Relaxed point defects in Al4CON2 (I-42m)

Each is one defect in a periodic cell, named by the atoms that it adds and removes. Nearby atoms may have rearranged, and its site needn't be the most stable one. Unless it was free, the lattice is the bulk crystal's, which may come from another functional.

One interstitial N atom (Al40C10N21O10, charge -1), loosely relaxed in r2SCAN:
81
Lattice="-8.7817 4.3908 0 -4.3908 -8.7817 0 4.3908 0 8.9591" pbc="T T T"
O -6.57 -6.59 0
C -8.756 -4.427 0.008
O -6.609 -2.176 0.004
N -10.469 0.006 0.008
C -8.872 0.015 0.009
C -4.421 0.046 0.009
C -0.001 0.003 0.01
O -6.622 2.196 0.015
O -10.951 -2.408 0.076
Al -5.426 -5.46 1.139
Al -3.092 -3.435 1.057
Al -7.699 -3.338 1.149
Al -5.436 -1.086 1.145
Al -1.107 -1.03 1.129
Al -3.323 1.095 1.144
Al -3.325 -7.74 1.158
Al -9.857 -5.465 1.157
Al -7.774 1.101 1.178
Al -9.956 -1.151 1.273
N -6.566 -4.41 2.237
N -4.328 -2.22 2.197
N -6.609 0.004 2.225
N -2.204 0.031 2.247
N -4.376 -6.596 2.27
N -10.981 -4.402 2.254
N -8.779 -2.234 2.264
N -0.062 -2.175 2.261
N -4.388 2.209 2.254
N -2.202 -4.434 2.474
Al -7.645 -5.507 3.345
Al -5.461 -3.28 3.29
Al -7.658 -1.137 3.335
Al -3.267 -1.125 3.311
Al -5.53 1.141 3.327
Al -1.133 1.13 3.345
Al -7.693 3.296 3.333
Al -3.278 -5.551 3.433
Al -9.903 -3.3 3.368
Al -1.154 -3.255 3.409
C -6.558 -2.234 4.43
O -4.395 0.014 4.447
C -6.596 2.251 4.448
C -2.163 -6.623 4.535
O -8.765 -4.39 4.486
O -4.392 -4.408 4.521
O 0 -4.377 4.481
C -2.22 -2.147 4.526
O -0.017 0.018 4.502
C -2.195 2.194 4.492
Al -5.523 -5.514 5.636
Al -3.28 -3.264 5.642
Al -7.622 -3.247 5.639
Al 1.098 -3.221 5.563
Al -5.516 -1.128 5.558
Al -3.294 1.133 5.616
Al -5.528 3.312 5.607
Al -3.266 -7.66 5.651
Al -1.075 -5.522 5.662
Al -1.15 -1.088 5.661
N -6.576 0.052 6.491
N -4.401 -6.587 6.727
N -6.585 -4.411 6.729
N -2.186 -4.386 6.717
N -4.438 -2.206 6.731
N 0.001 -2.157 6.721
N 2.209 0.034 6.734
N -4.403 2.234 6.69
N -8.693 -2.16 6.751
N -2.245 0.025 6.76
Al -5.564 1.157 7.694
Al -1.018 -7.671 7.817
Al -3.295 -5.476 7.817
Al -1.05 -3.318 7.821
Al -3.379 -1.086 7.814
Al 1.061 -1.006 7.828
Al -1.102 1.099 7.836
Al -3.343 3.328 7.821
Al -5.476 -3.363 7.85
Al -7.473 -0.942 7.896
O 2.183 -1.977 8.917
C -0.003 -4.388 8.955

One interstitial N atom (Al40C10N21O10, charge -3), loosely relaxed in r2SCAN:
81
Lattice="-8.7817 4.3908 0 -4.3908 -8.7817 0 4.3908 0 8.9591" pbc="T T T"
O -6.611 -6.573 0.003
C -13.141 -4.352 0.022
C -8.78 -4.392 0.023
O -10.945 -2.211 0.004
C -8.753 0.003 0.023
C -4.416 -0.012 0.024
O -6.561 2.207 0.011
Al -3.296 -7.677 1.182
Al -5.472 -5.493 1.167
Al -9.87 -5.443 1.178
Al -3.372 -3.391 1.214
Al -7.69 -3.337 1.169
Al -9.823 -1.106 1.163
Al -5.515 -1.09 1.172
Al -7.672 1.086 1.187
Al -3.353 1.107 1.166
Al -0.994 -0.979 1.271
N -2.187 -2.186 1.607
N -4.644 -2.283 2.25
N -4.382 -6.579 2.278
N -2.217 -4.632 2.257
N -6.627 -4.463 2.258
N -10.936 -4.335 2.284
N -8.727 -2.21 2.268
N -6.587 -0.001 2.296
N -2.177 0.258 2.278
N -4.449 2.207 2.276
N -8.522 2.275 2.295
Al -3.111 -1.314 2.941
Al -1.301 -3.071 2.96
Al -3.252 -5.566 3.392
Al -7.696 -5.54 3.38
Al -5.592 -3.327 3.379
Al -9.87 -3.24 3.385
Al -7.653 -1.116 3.411
Al -5.524 1.112 3.419
Al -1.124 1.201 3.395
Al -7.565 3.303 3.432
C -2.237 -2.199 4.435
C -2.177 -6.598 4.537
C -6.58 -6.536 4.538
O -8.781 -4.39 4.527
O -4.398 -4.421 4.517
C -6.61 -2.255 4.527
O 0.003 0.037 4.514
O -8.689 -0.086 4.6
O -4.464 0.066 4.574
C -6.554 2.211 4.591
Al -1.089 -5.494 5.629
Al -3.245 -3.262 5.598
Al -5.482 -1.161 5.588
Al -1.183 -1.151 5.568
Al -3.266 1.105 5.598
Al -3.271 -7.627 5.655
Al -5.525 -5.489 5.675
Al -7.674 -3.279 5.677
Al 1.123 -3.288 5.685
Al -5.525 3.251 5.765
N -2.207 -4.4 6.722
N -4.367 -2.216 6.728
N -0.11 -2.194 6.67
N -6.556 -0.115 6.694
N -2.194 -0.006 6.711
N 2.173 0.089 6.731
N -4.282 2.192 6.725
N -4.407 -6.574 6.752
N -0.01 -6.602 6.756
N -6.578 -4.377 6.773
Al 1.013 -1.06 7.727
Al -5.429 1.028 7.729
Al -1.087 -7.699 7.846
Al -3.318 -5.454 7.825
Al 1.088 -5.477 7.816
Al -5.446 -3.309 7.831
Al -1.082 -3.322 7.808
Al -3.31 -1.075 7.815
Al -1.089 1.061 7.826
Al -3.309 3.315 7.853
O 2.165 -2.228 8.12
C -0.029 -4.43 8.95
O -2.219 -2.213 8.95

One interstitial N atom (Al40C10N21O10, charge +2, atomic moments summing to 0.7 μB), loosely relaxed in r2SCAN:
81
Lattice="-8.7817 4.3908 0 -4.3908 -8.7817 0 4.3908 0 8.9591" pbc="T T T"
C -4.402 -8.77 0.01
O -6.604 -6.558 0.021
C -8.795 -4.377 0.02
O -10.986 -2.171 0.004
O -2.208 -2.175 0.008
C -8.794 0.044 0.005
C -4.41 0.017 0.009
O -6.602 2.218 0.008
Al -3.334 -7.648 1.116
Al -9.874 -5.447 1.143
Al -3.33 -3.311 1.149
Al -5.475 -1.1 1.111
Al -1.1 -1.061 1.136
Al -9.861 -1.042 1.144
Al -7.709 1.1 1.142
Al -3.314 1.094 1.126
Al -5.486 -5.422 1.151
Al -7.729 -3.299 1.152
N -4.418 -6.561 2.235
N -6.602 -4.357 2.248
N -2.206 -4.378 2.243
N -10.989 -4.338 2.21
N -8.796 -2.168 2.238
N -4.393 -2.18 2.241
N -6.605 -0.014 2.217
N -2.209 0.014 2.247
N 0.019 -2.172 2.29
N -4.412 2.21 2.262
Al 0.93 -0.848 3.216
Al -5.316 0.886 3.194
Al -7.668 -5.468 3.339
Al -3.293 -5.496 3.339
Al -1.144 -3.277 3.347
Al -9.921 -3.22 3.323
Al -5.517 -3.247 3.344
Al -3.229 -1.162 3.335
Al -7.671 -1.132 3.333
Al -1.187 1.194 3.33
C -2.24 -6.598 4.478
C -6.622 -6.535 4.49
O -4.404 -4.372 4.485
O -0.056 -4.436 4.494
O -8.767 -4.319 4.491
C -6.571 -2.15 4.483
C -2.185 -2.21 4.499
O -4.338 -0.029 4.483
O -0.077 0.058 4.479
C -6.582 1.655 4.484
N -6.639 2.912 4.517
Al -3.32 -7.616 5.646
Al -1.193 -5.552 5.644
Al -5.531 -5.479 5.629
Al -3.284 -3.264 5.633
Al -7.622 -3.201 5.642
Al -5.493 -1.126 5.643
Al -1.161 -1.102 5.635
Al -3.265 1.148 5.626
Al 0.91 -3.503 5.776
Al -5.371 3.554 5.764
N -4.424 -6.556 6.734
N -0.013 -6.572 6.732
N -6.599 -4.361 6.731
N -2.214 -4.388 6.728
N -4.39 -2.185 6.74
N -0.005 -2.184 6.71
N -2.213 0.026 6.729
N -4.441 2.234 6.683
N -6.581 -0.011 6.753
N 2.163 0.072 6.772
Al -3.348 -5.443 7.829
Al -5.463 -3.304 7.831
Al -1.119 -3.308 7.835
Al 1.059 -1.056 7.833
Al -3.337 -1.044 7.826
Al -5.485 1.106 7.829
Al -1.09 1.095 7.824
Al -3.311 3.34 7.831
Al -1.091 -7.651 7.873
Al 1.063 -5.474 7.859
C -0.014 -4.368 8.955
O -2.213 -2.182 8.955

One interstitial N atom (Al40C10N21O10, charge -2, atomic moments summing to 0.7 μB), loosely relaxed in r2SCAN:
81
Lattice="-8.7817 4.3908 0 -4.3908 -8.7817 0 4.3908 0 8.9591" pbc="T T T"
O -6.602 -6.592 0.007
C -13.143 -4.379 0.014
C -8.786 -4.397 0.01
O -10.963 -2.197 0.004
C -8.77 0.025 0.002
C -4.395 -0.03 0.003
O -6.559 2.199 0
Al -9.834 -1.07 1.147
Al -3.299 -7.69 1.168
Al -9.862 -5.457 1.163
Al -5.47 -5.478 1.158
Al -7.703 -3.33 1.151
Al -3.385 -3.284 1.155
Al -5.512 -1.081 1.155
Al -0.965 -1.064 1.233
Al -7.67 1.076 1.166
Al -3.339 1.069 1.155
N -2.186 -2.175 1.839
N -6.627 -4.446 2.246
N -8.748 -2.194 2.241
N -4.382 -6.58 2.261
N -2.196 -4.518 2.251
N -10.934 -4.346 2.267
N -4.636 -2.247 2.261
N -6.588 -0.003 2.268
N -2.194 0.146 2.28
N -8.524 2.24 2.298
N -4.426 2.189 2.253
Al -1.219 -3.094 3.177
Al -3.203 -1.288 3.175
Al -7.685 -5.544 3.354
Al -3.261 -5.522 3.365
Al -5.605 -3.309 3.368
Al -9.874 -3.235 3.355
Al -7.666 -1.108 3.371
Al -5.511 1.099 3.377
Al -1.112 1.156 3.374
Al -7.554 3.294 3.408
C -6.579 -6.564 4.506
C -2.182 -6.582 4.502
O -8.78 -4.391 4.502
O -4.409 -4.409 4.508
C -6.633 -2.229 4.514
O -8.746 -0.026 4.525
O -4.417 0.002 4.509
O 0.017 0.02 4.505
C -2.229 -2.202 4.558
C -6.534 2.193 4.556
Al -3.259 -7.636 5.636
Al -1.105 -5.491 5.621
Al 1.118 -3.283 5.636
Al -5.507 -1.156 5.595
Al -1.155 -1.132 5.626
Al -3.262 1.1 5.597
Al -5.521 -5.506 5.653
Al -7.679 -3.274 5.665
Al -3.273 -3.275 5.652
Al -5.492 3.269 5.686
N -4.396 -6.586 6.736
N -0.016 -6.592 6.747
N -6.585 -4.388 6.747
N -2.207 -4.411 6.734
N -4.403 -2.206 6.74
N -0.051 -2.201 6.68
N -6.577 -0.07 6.682
N -2.195 0.009 6.727
N 2.198 0.053 6.71
N -4.319 2.192 6.704
Al 1.059 -1.081 7.737
Al -5.456 1.054 7.729
Al -1.08 -7.71 7.839
Al -3.319 -5.469 7.829
Al 1.076 -5.459 7.813
Al -5.468 -3.316 7.832
Al -1.081 -3.317 7.801
Al -3.324 -1.067 7.813
Al -1.072 1.061 7.826
Al -3.308 3.303 7.832
O 2.16 -2.243 8.393
O -2.223 -2.205 8.939
C -0.026 -4.405 8.954

One interstitial C atom (Al40C11N20O10, charge +2), loosely relaxed in r2SCAN:
81
Lattice="-8.7817 4.3908 0 -4.3908 -8.7817 0 4.3908 0 8.9591" pbc="T T T"
C -4.397 -4.397 0.004
C -8.821 -4.35 0.021
O -10.999 -2.2 0.013
O -6.574 -2.203 0.007
O -2.147 -2.202 0.014
C -4.326 -0.054 0.016
C -8.747 -0.007 0.004
C -4.84 -8.39 0.066
C -8.298 3.974 0.142
Al -5.489 -5.437 1.147
Al -5.442 -1.096 1.15
Al -7.655 1.031 1.149
Al -9.819 -5.48 1.16
Al -3.339 -3.352 1.165
Al -7.709 -3.306 1.154
Al -9.806 -1.048 1.167
Al -3.326 1.075 1.153
Al -11.924 -3.176 1.293
Al -1.206 -1.238 1.29
N -4.393 -6.584 2.238
N -2.18 -4.395 2.244
N -8.74 2.175 2.247
N -10.945 -4.402 2.277
N -6.592 -4.387 2.251
N -8.771 -2.19 2.262
N -4.38 -2.213 2.255
N -6.553 -0.02 2.254
N -2.19 -0.006 2.256
N -4.374 2.186 2.255
Al -7.647 -5.519 3.346
Al -5.523 -3.266 3.346
Al -5.497 1.112 3.347
Al -3.263 -5.486 3.358
Al -9.856 -3.268 3.379
Al -1.101 -3.298 3.36
Al -7.632 -1.131 3.351
Al -3.288 -1.14 3.363
Al -1.115 1.113 3.352
Al -7.632 3.253 3.368
C -2.19 -6.582 4.481
O -8.765 -4.397 4.504
O -4.381 -4.39 4.477
C -6.584 -2.207 4.507
C -2.175 -2.204 4.469
O -8.763 0.001 4.483
O -4.379 -0.017 4.489
O 0.012 -0.011 4.471
C -6.556 2.185 4.5
C -2.182 2.186 4.49
Al -3.293 -7.667 5.581
Al -5.475 -5.512 5.589
Al -1.122 -5.467 5.595
Al -7.663 -3.277 5.637
Al -3.264 -3.253 5.621
Al -5.512 -1.13 5.637
Al -1.104 -1.148 5.623
Al -7.636 1.115 5.634
Al -3.247 1.071 5.6
Al -5.482 3.264 5.631
N -4.379 -6.592 6.72
N -0.012 -6.568 6.719
N -6.562 -4.397 6.719
N -2.202 -4.381 6.72
N -4.381 -2.191 6.722
N 0.017 -2.214 6.719
N -6.573 -0.005 6.736
N -2.163 -0.021 6.719
N 2.191 -0.002 6.704
N -4.36 2.171 6.728
Al -1.36 -7.432 7.65
Al -3.027 3.046 7.67
Al -3.386 -5.387 7.81
Al 1.068 -5.444 7.818
Al -5.459 -3.294 7.814
Al -1.071 -3.315 7.82
Al -3.293 -1.087 7.82
Al 1.092 -1.107 7.807
Al -5.435 1.041 7.82
Al -0.986 0.988 7.81
O -2.299 -6.48 8.946
O -2.066 2.077 8.948

One interstitial C atom (Al40C11N20O10, charge +4), loosely relaxed in r2SCAN:
81
Lattice="-8.7817 4.3908 0 -4.3908 -8.7817 0 4.3908 0 8.9591" pbc="T T T"
C -8.828 -4.222 0.031
O -6.594 -2.144 0.023
O -6.624 2.214 0.015
C -8.96 -0.019 0.166
Al -3.412 -3.18 1.034
Al -3.536 -7.713 1.087
Al -9.846 -5.5 1.125
Al -5.46 -5.456 1.132
Al -9.848 -2.889 1.07
Al -1.13 -1.027 1.134
C -9.859 -0.088 1.113
Al -3.318 1.107 1.133
Al -7.478 -3.336 1.187
Al -5.45 -1.016 1.153
Al -7.643 1.19 1.232
N -1.954 -4.28 2.017
N -10.917 -4.205 2.139
N -4.411 -6.567 2.235
N -4.393 -2.174 2.239
N 0.036 -2.086 2.223
N -6.611 0.021 2.228
N -2.216 0.032 2.231
N -4.394 2.236 2.225
N -6.517 -4.429 2.278
N -8.682 -2.328 2.313
Al -7.652 -1.123 3.343
Al -3.28 -1.081 3.327
Al 1.137 -1 3.346
Al -1.163 1.131 3.346
Al -5.505 1.153 3.335
Al -3.319 -5.562 3.357
Al -7.651 -5.512 3.354
Al -5.491 -3.257 3.36
Al -0.977 -3.128 3.418
Al -9.832 -3.261 3.527
O -4.359 -4.38 4.441
C -6.584 2.259 4.442
C -2.192 -6.52 4.49
O -8.774 -4.397 4.532
C -6.577 -2.186 4.488
C -2.197 -2.163 4.456
O -8.768 0.04 4.459
O -4.408 0.023 4.465
O -0.007 0.06 4.476
C -2.222 2.175 4.494
Al -3.291 -7.598 5.635
Al -5.538 -5.532 5.599
Al -1.124 -5.454 5.641
Al -7.67 -3.242 5.623
Al -3.253 -3.241 5.596
Al 1.13 -3.215 5.604
Al -5.521 -1.076 5.589
Al -1.145 -1.084 5.637
Al -3.302 1.121 5.632
Al -5.526 3.287 5.641
N -0.016 -6.553 6.703
N -6.623 -4.425 6.669
N -2.215 -4.337 6.733
N -0.001 -2.159 6.703
N -4.396 -2.144 6.7
N -6.59 0.024 6.714
N 2.172 0.045 6.683
N -4.411 -6.525 6.752
N -2.264 0.013 6.788
N -4.421 2.171 6.753
Al -5.495 -3.339 7.591
Al -1.121 -7.662 7.772
Al 1.061 -5.459 7.792
Al -3.329 -5.396 7.826
Al -1.051 -3.288 7.784
Al -3.322 -1.125 7.832
Al 1.042 -0.994 7.773
Al -1.08 1.092 7.81
Al -5.592 1.167 7.766
Al -3.363 3.339 7.792
O -6.675 -2.335 8.847
C -0.002 -4.379 8.949
O 2.165 -2.164 8.938
C 4.291 -0.013 8.899
O -2.232 -6.516 8.957
C -0.007 0.04 8.958

One interstitial C atom (Al40C11N20O10, charge -2), loosely relaxed in r2SCAN:
81
Lattice="-8.7817 4.3908 0 -4.3908 -8.7817 0 4.3908 0 8.9591" pbc="T T T"
O -6.599 -6.579 0.007
O -10.95 -2.164 0.011
O -2.211 -2.214 0.013
O -6.568 2.189 0.001
C 0 0.007 0.105
Al -9.811 -5.455 1.119
Al -5.49 -5.401 1.144
Al -7.72 -3.288 1.134
Al -3.311 -3.314 1.138
Al -9.858 -1.075 1.139
Al -5.442 -1.099 1.128
Al -7.67 1.004 1.133
Al -3.363 1.061 1.117
Al -3.428 -7.799 1.449
Al -0.982 -1 1.42
N -6.636 -4.355 2.243
N -2.195 -4.394 2.221
N -8.749 -2.153 2.243
N -4.414 -2.232 2.244
N -6.526 -0.035 2.241
N -4.389 2.196 2.211
N -4.464 -6.408 2.286
N -10.789 -4.41 2.271
N -2.378 0.023 2.27
N -8.707 2.006 2.268
O 0.003 -0.011 2.893
Al -7.726 -5.469 3.331
Al -1.11 -3.325 3.345
Al -5.447 1.087 3.331
Al -3.274 -5.464 3.353
Al -5.54 -3.278 3.353
Al -9.862 -3.224 3.354
Al -3.304 -1.161 3.357
Al -7.63 -1.109 3.353
Al -1.241 1.216 3.371
Al -7.541 3.172 3.353
C -6.708 -6.493 4.519
C -2.136 -6.502 4.469
O -4.43 -4.394 4.514
O -8.797 -4.342 4.516
C -2.239 -2.281 4.461
C -6.59 -2.198 4.512
O -8.735 0 4.517
O -4.381 -0.04 4.516
C -0.01 0.014 4.479
C -6.47 2.116 4.519
Al -3.239 -7.633 5.56
Al -3.289 -3.299 5.637
Al -1.138 -1.151 5.553
Al -7.621 1.119 5.65
Al -5.555 -5.506 5.652
Al -1.087 -5.496 5.652
Al -7.665 -3.265 5.663
Al -5.516 -1.127 5.657
Al -3.298 1.139 5.654
Al -5.492 3.272 5.658
N -4.389 -6.562 6.715
N -2.184 -4.39 6.731
N -4.398 -2.218 6.729
N 0.009 -2.212 6.713
N -2.223 -0.015 6.704
N 2.234 0.022 6.742
N 0.007 -6.588 6.766
N -6.609 -4.379 6.775
N -6.574 -0.011 6.765
N -4.392 2.21 6.792
Al -3.313 -5.461 7.805
Al -1.059 -3.31 7.802
Al -3.318 -1.085 7.796
Al 1.092 -1.076 7.807
Al -1.071 1.054 7.763
Al -1.055 -7.721 7.876
Al 1.085 -5.479 7.872
Al -5.489 -3.301 7.861
Al -5.466 1.086 7.875
Al -3.335 3.334 7.894
C -4.362 -4.376 8.939
O -2.19 -2.197 8.945
C -4.37 -0.032 8.949
C -0.022 -0.014 8.919
C -0.01 -4.37 8.953

One interstitial C atom (Al40C11N20O10, charge -4), loosely relaxed in r2SCAN:
81
Lattice="-8.7817 4.3908 0 -4.3908 -8.7817 0 4.3908 0 8.9591" pbc="T T T"
C -8.78 -4.387 0.049
C -8.724 -0.029 0.033
C -4.447 0.017 0.032
C -4.342 -8.703 0.075
O -6.622 -6.592 0.068
C -4.443 -4.469 0.06
O -10.937 -2.19 0.072
O -6.593 -2.237 0.054
O -6.579 2.235 0.069
C -2.2 -2.195 0.338
Al -3.291 -7.665 1.211
Al -9.858 -5.456 1.199
Al -5.494 -5.5 1.207
Al -7.707 -3.318 1.195
Al -3.323 -3.338 1.206
Al -9.824 -1.055 1.186
Al -5.473 -1.09 1.173
Al -1.069 -1.064 1.213
Al -3.337 1.047 1.175
Al -7.705 1.075 1.189
N -4.393 -6.581 2.316
N -2.196 -4.485 2.314
N -10.95 -4.35 2.291
N -6.613 -4.418 2.288
N -8.764 -2.201 2.296
N -4.493 -2.229 2.307
N -6.584 -0.021 2.284
N -2.194 0.09 2.325
N -8.699 2.216 2.312
N -4.38 2.204 2.266
Al -1.122 -3.259 3.302
Al -3.256 -1.164 3.268
Al -5.505 1.115 3.349
Al -7.694 -5.512 3.403
Al -3.261 -5.532 3.392
Al -9.885 -3.265 3.411
Al -5.555 -3.289 3.378
Al -7.652 -1.112 3.4
Al -1.127 1.146 3.402
Al -7.615 3.273 3.372
C -6.54 2.203 4.423
C -2.203 -6.589 4.526
C -6.575 -6.549 4.52
O -8.751 -4.353 4.5
O -4.398 -4.399 4.525
O -0.015 -4.423 4.488
C -6.595 -2.225 4.519
C -2.218 -2.216 4.453
O -4.381 -0.01 4.5
O -0.006 0.012 4.525
Al -1.108 -5.514 5.647
Al -3.239 -3.288 5.64
Al -1.164 -1.155 5.633
Al -3.278 -7.625 5.69
Al -5.543 -5.484 5.683
Al -7.677 -3.264 5.671
Al -5.494 -1.168 5.653
Al -3.251 1.141 5.654
Al 1.227 -3.189 5.796
Al -5.614 3.17 5.845
N -4.335 -2.226 6.742
N -0.216 -2.232 6.747
N -2.197 -0.005 6.716
N -4.441 -6.56 6.764
N -0.007 -6.586 6.753
N -2.224 -4.443 6.751
N -6.561 -4.331 6.779
N -6.557 -0.21 6.769
N 2.175 0.187 6.793
N -4.188 2.219 6.785
O 2.179 -2.212 6.896
Al -3.292 -1.073 7.837
Al -1.106 1.063 7.846
Al -1.066 -7.684 7.876
Al -3.337 -5.485 7.865
Al 1.068 -5.489 7.865
Al -1.097 -3.369 7.865
Al -5.438 -3.281 7.868
Al 1.155 -1.186 7.941
Al -5.554 1.173 7.947
Al -3.297 3.368 7.888

One interstitial C atom (Al40C11N20O10, charge +3, atomic moments summing to 0.6 μB), loosely relaxed in r2SCAN:
81
Lattice="-8.7817 4.3908 0 -4.3908 -8.7817 0 4.3908 0 8.9591" pbc="T T T"
C -8.836 -4.159 0.036
O -6.579 -2.157 0.032
C -4.395 0.042 0.001
O -6.621 2.23 0.018
C -8.995 -0.042 0.217
Al -9.805 -2.566 1.018
Al -3.5 -7.73 1.074
Al -5.441 -5.462 1.128
Al -9.855 -5.425 1.133
Al -3.372 -3.211 1.064
Al -1.133 -1.034 1.132
Al -3.322 1.118 1.131
Al -7.479 -3.354 1.203
Al -5.448 -1.023 1.153
C -9.939 -0.414 1.16
Al -7.682 1.169 1.212
N -2.01 -4.276 2.08
N -10.926 -4.194 2.147
N -4.387 -6.572 2.219
N -4.387 -2.175 2.238
N 0.028 -2.088 2.223
N -6.607 0.026 2.226
N -2.215 0.04 2.228
N -4.399 2.262 2.212
N -6.499 -4.443 2.283
N -8.617 -2.369 2.373
Al -3.254 -5.521 3.297
Al -3.277 -1.076 3.327
Al 1.129 -1.003 3.343
Al -1.144 1.139 3.335
Al -5.51 1.169 3.32
Al -7.646 -5.513 3.355
Al -5.479 -3.258 3.363
Al -1.015 -3.145 3.38
Al -7.629 -1.118 3.362
Al -9.842 -3.281 3.498
O -4.349 -4.382 4.438
C -6.586 2.261 4.441
C -2.192 -6.527 4.474
O -8.776 -4.406 4.535
C -6.558 -2.189 4.503
C -2.193 -2.153 4.458
O -8.767 0.043 4.456
O -4.409 0.032 4.459
O -0.008 0.063 4.482
C -2.217 2.165 4.489
Al -3.287 -7.59 5.631
Al -5.527 -5.532 5.584
Al -1.133 -5.455 5.625
Al -7.675 -3.246 5.617
Al -3.252 -3.233 5.593
Al 1.128 -3.211 5.603
Al -5.512 -1.072 5.598
Al -1.151 -1.079 5.644
Al -3.302 1.12 5.637
Al -5.528 3.279 5.647
N -0.031 -6.555 6.687
N -6.626 -4.44 6.655
N -2.21 -4.331 6.729
N -4.394 -2.151 6.696
N -0.003 -2.154 6.705
N -6.588 0.03 6.71
N 2.167 0.043 6.685
N -4.409 -6.515 6.759
N -2.272 0.015 6.805
N -4.427 2.16 6.758
Al -5.515 -3.343 7.586
Al -1.124 -7.663 7.77
Al 1.05 -5.458 7.77
Al -3.337 -5.365 7.832
Al -1.047 -3.284 7.792
Al 1.046 -1.003 7.783
Al -5.572 1.135 7.811
Al -1.086 1.103 7.825
Al -3.365 3.331 7.791
Al -3.351 -1.121 7.866
O -6.728 -2.384 8.748
C 0.009 -4.377 8.947
O 2.166 -2.167 8.946
C 4.287 -0.018 8.897
O -2.237 -6.506 8.953

One interstitial C atom (Al40C11N20O10, charge -1, atomic moments summing to 0.6 μB), loosely relaxed in r2SCAN:
81
Lattice="-8.7817 4.3908 0 -4.3908 -8.7817 0 4.3908 0 8.9591" pbc="T T T"
O -6.584 -6.571 0.01
C -4.379 -4.383 0.004
O -10.978 -2.193 0.014
O -6.591 -2.201 0.014
O -2.188 -2.201 0.015
C -8.813 -0.035 0
C 0.031 -0.002 0.071
Al -9.806 -5.457 1.1
Al -5.471 -5.414 1.134
Al -5.453 -1.087 1.132
Al -7.698 1.011 1.106
Al -3.361 1.064 1.094
Al -3.309 -7.703 1.215
Al -7.717 -3.291 1.164
Al -3.312 -3.321 1.151
Al -9.869 -1.075 1.164
Al -1.064 -1.082 1.19
N -4.407 -6.486 2.205
N -10.856 -4.391 2.193
N -6.605 -4.375 2.249
N -2.201 -4.393 2.249
N -4.399 -2.209 2.24
N -6.562 -0.016 2.235
N -2.297 -0.003 2.18
N -8.758 2.085 2.184
N -4.386 2.193 2.218
N -8.774 -2.171 2.258
Al -1.218 1.199 3.187
Al -7.55 3.173 3.166
Al -7.683 -5.502 3.338
Al -5.519 -3.271 3.346
Al -1.115 -3.277 3.339
Al -7.649 -1.112 3.348
Al -3.273 -1.133 3.336
Al -5.488 1.109 3.331
Al -3.273 -5.508 3.352
Al -9.893 -3.257 3.351
O 0.022 -0.004 3.483
C -2.152 -6.543 4.494
O -8.78 -4.38 4.494
O -4.414 -4.407 4.494
C -6.588 -2.197 4.49
C -2.229 -2.239 4.479
O -8.753 0.016 4.491
O -4.392 -0.011 4.484
C -6.558 2.195 4.471
C -2.22 2.197 4.475
C -0.019 0.027 4.918
Al -5.52 -5.529 5.636
Al -1.09 -5.489 5.639
Al -7.66 -3.265 5.639
Al -3.287 -3.297 5.627
Al 1.127 -3.248 5.628
Al -5.514 -1.127 5.63
Al -3.276 1.112 5.637
Al -5.514 3.285 5.643
Al -3.185 -7.577 5.745
Al -1.206 -1.195 5.727
N -6.601 -4.396 6.733
N -2.181 -4.385 6.732
N -8.762 -2.188 6.748
N -4.408 -2.218 6.718
N -6.576 0.006 6.719
N -4.393 2.2 6.738
N -4.393 -6.513 6.791
N 0.006 -2.255 6.773
N -2.285 -0.013 6.78
N 2.28 0.012 6.804
Al 1.088 -5.451 7.831
Al -3.306 -5.427 7.836
Al -5.478 -3.322 7.826
Al -1.065 -3.331 7.839
Al -3.362 -1.1 7.835
Al 1.079 -1.073 7.805
Al -5.464 1.073 7.828
Al -1.088 1.064 7.781
Al -3.326 3.319 7.844
Al -1.022 -7.704 7.878
C -0.029 -0.011 8.918
C -4.361 -4.35 8.956
O -2.19 2.188 8.953

One interstitial C atom (Al40C11N20O10, charge -3, atomic moments summing to 0.6 μB), loosely relaxed in r2SCAN:
81
Lattice="-8.7817 4.3908 0 -4.3908 -8.7817 0 4.3908 0 8.9591" pbc="T T T"
C -4.332 -8.695 0.042
C -4.449 -4.479 0.033
C -8.703 -0.047 0.048
C -4.467 0.04 0.045
O -6.626 -6.592 0.069
C -8.783 -4.391 0.052
O -10.935 -2.19 0.071
O -6.589 -2.236 0.06
O -6.584 2.232 0.07
C -2.197 -2.192 0.264
Al -3.285 -7.672 1.205
Al -9.858 -5.459 1.203
Al -5.496 -5.501 1.199
Al -3.35 -3.367 1.162
Al -7.712 -3.321 1.199
Al -9.82 -1.063 1.193
Al -5.482 -1.079 1.184
Al -1.034 -1.032 1.172
Al -7.697 1.073 1.199
Al -3.348 1.059 1.186
N -4.389 -6.584 2.298
N -10.961 -4.37 2.297
N -6.606 -4.415 2.285
N -2.193 -4.443 2.292
N -8.77 -2.205 2.304
N -4.452 -2.223 2.284
N -6.585 -0.011 2.306
N -2.196 0.052 2.3
N -8.728 2.215 2.302
N -4.393 2.203 2.289
Al -1.105 -3.273 3.341
Al -3.272 -1.145 3.306
Al -7.691 -5.506 3.406
Al -3.26 -5.52 3.373
Al -9.892 -3.276 3.415
Al -5.536 -3.286 3.364
Al -7.658 -1.113 3.409
Al -5.517 1.123 3.384
Al -1.124 1.135 3.381
Al -7.629 3.265 3.391
C -6.568 -6.561 4.503
C -2.207 -6.579 4.512
O -8.759 -4.362 4.514
O -4.392 -4.396 4.509
O -0.016 -4.423 4.503
C -6.582 -2.226 4.508
C -2.219 -2.214 4.457
O -4.38 -0.007 4.506
O -0.011 0.006 4.515
C -6.563 2.2 4.49
Al -1.114 -5.515 5.645
Al -3.243 -3.291 5.638
Al -1.167 -1.149 5.631
Al -3.237 1.138 5.646
Al -3.289 -7.612 5.671
Al -5.536 -5.484 5.663
Al -7.67 -3.268 5.659
Al -5.489 -1.18 5.651
Al 1.232 -3.18 5.861
Al -5.62 3.171 5.887
N -0.003 -6.588 6.738
N -2.227 -4.441 6.749
N -4.332 -2.229 6.746
N -2.195 -0.005 6.717
N -4.445 -6.558 6.756
N -6.557 -4.338 6.765
N -0.209 -2.21 6.762
N -6.537 -0.206 6.777
N 2.153 0.195 6.791
N -4.185 2.2 6.786
O 2.189 -2.205 7.04
Al -3.278 -1.085 7.838
Al -1.116 1.078 7.842
Al -1.073 -7.669 7.864
Al -3.344 -5.485 7.862
Al 1.074 -5.506 7.857
Al -1.11 -3.366 7.861
Al -5.437 -3.291 7.863
Al 1.074 -1.101 7.908
Al -5.468 1.092 7.91
Al -3.28 3.363 7.875
